Relaxed crystal structures

Ti2W (I4/mmm), relaxed in r2SCAN:
{"group": "I4/mmm", "cell": {"a": 3.219, "c": 9.639}, "sites": [["W", "2a", 0, 0, 0], ["Ti", "4e", 0, 0, 0.3472]]}

WSi2 (C2/m), relaxed in r2SCAN:
{"group": "C2/m", "cell": {"a": 8.429, "b": 3.325, "c": 6.066, "beta": 92.15}, "sites": [["W", "4i", 0.0751, 0, 0.2402], ["Si", "4i", 0.3601, 0, 0.0727], ["Si", "4i", 0.2088, 0, 0.6286]]}

WSi2 (Fddd), relaxed in r2SCAN:
{"group": "Fddd", "origin": 1, "cell": {"a": 4.524, "b": 7.859, "c": 27.119}, "sites": [["W", "8a", 0, 0, 0], ["W", "16g", 0, 0, 0.167], ["Si", "16f", 0, 0.3355, 0], ["Si", "32h", 0.0028, 0.3319, 0.1669]]}
